Relaxed crystal structures

Sr2YIrO6 (P21/c), relaxed in r2SCAN:
{"group": "P2_1/c", "cell": {"a": 5.783, "b": 5.803, "c": 9.982, "beta": 124.95}, "sites": [["Sr", "4e", 0.2588, 0.0331, 0.7515], ["Y", "2a", 0, 0, 0], ["Ir", "2d", 0.5, 0, 0.5], ["O", "4e", 0.1959, 0.0145, 0.2657], ["O", "4e", 0.2674, 0.701, 0.0359], ["O", "4e", 0.3391, 0.2294, 0.0379]]}

Sr2AlIrO6 (Fm-3m), relaxed in r2SCAN:
{"group": "Fm-3m", "cell": {"a": 7.707}, "sites": [["Sr", "8c", 0.25, 0.25, 0.25], ["Al", "4b", 0.5, 0.5, 0.5], ["Ir", "4a", 0, 0, 0], ["O", "24e", 0.2544, 0, 0]]}

K2IrTaO6 (Fm-3m), relaxed in r2SCAN:
{"group": "Fm-3m", "cell": {"a": 7.879}, "sites": [["K", "8c", 0.25, 0.25, 0.25], ["Ta", "4b", 0.5, 0.5, 0.5], ["Ir", "4a", 0, 0, 0], ["O", "24e", 0.2485, 0, 0]]}

LiTl2IrO6 (P21/c), relaxed in r2SCAN:
{"group": "P2_1/n", "cell": {"a": 5.423, "b": 5.459, "c": 8.047, "beta": 88.32}, "sites": [["Tl", "4e", 0.9761, 0.0476, 0.2372], ["Li", "2c", 0, 0.5, 0], ["Ir", "2b", 0.5, 0, 0], ["O", "4e", 0.1232, 0.437, 0.2745], ["O", "4e", 0.6885, 0.2779, 0.0778], ["O", "4e", 0.2148, 0.1991, 0.9476]]}

K2BiIrO6 (Fm-3m), relaxed in r2SCAN:
{"group": "Fm-3m", "cell": {"a": 8.387}, "sites": [["K", "8c", 0.25, 0.25, 0.25], ["Bi", "4b", 0.5, 0.5, 0.5], ["Ir", "4a", 0, 0, 0], ["O", "24e", 0.2263, 0, 0]]}

Ba2ScIrO6 (Fm-3m), relaxed in r2SCAN:
{"group": "Fm-3m", "cell": {"a": 8.145}, "sites": [["Ba", "8c", 0.25, 0.25, 0.25], ["Sc", "4b", 0.5, 0.5, 0.5], ["Ir", "4a", 0, 0, 0], ["O", "24e", 0.2423, 0, 0]]}

Li4FeIr2O8 (I4/mmm), relaxed in r2SCAN:
{"group": "I4/mmm", "cell": {"a": 5.852, "c": 7.981}, "sites": [["Li", "8f", 0.25, 0.25, 0.25], ["Fe", "2a", 0, 0, 0], ["Ir", "4c", 0, 0.5, 0], ["O", "8h", 0.2322, 0.2322, 0], ["O", "4d", 0, 0.5, 0.25], ["O", "4e", 0, 0, 0.2223]]}

K2IrVO6 (Fm-3m), relaxed in r2SCAN:
{"group": "Fm-3m", "cell": {"a": 7.677}, "sites": [["K", "8c", 0.25, 0.25, 0.25], ["V", "4b", 0.5, 0.5, 0.5], ["Ir", "4a", 0, 0, 0], ["O", "24e", 0.2538, 0, 0]]}

Na2IrTaO6 (P21/c), relaxed in r2SCAN:
{"group": "P2_1/n", "cell": {"a": 5.402, "b": 5.446, "c": 7.688, "beta": 90.07}, "sites": [["Na", "4e", 0.9955, 0.028, 0.2503], ["Ta", "2c", 0, 0.5, 0], ["Ir", "2b", 0.5, 0, 0], ["O", "4e", 0.0659, 0.488, 0.2518], ["O", "4e", 0.7087, 0.2864, 0.0333], ["O", "4e", 0.2128, 0.2102, 0.9661]]}
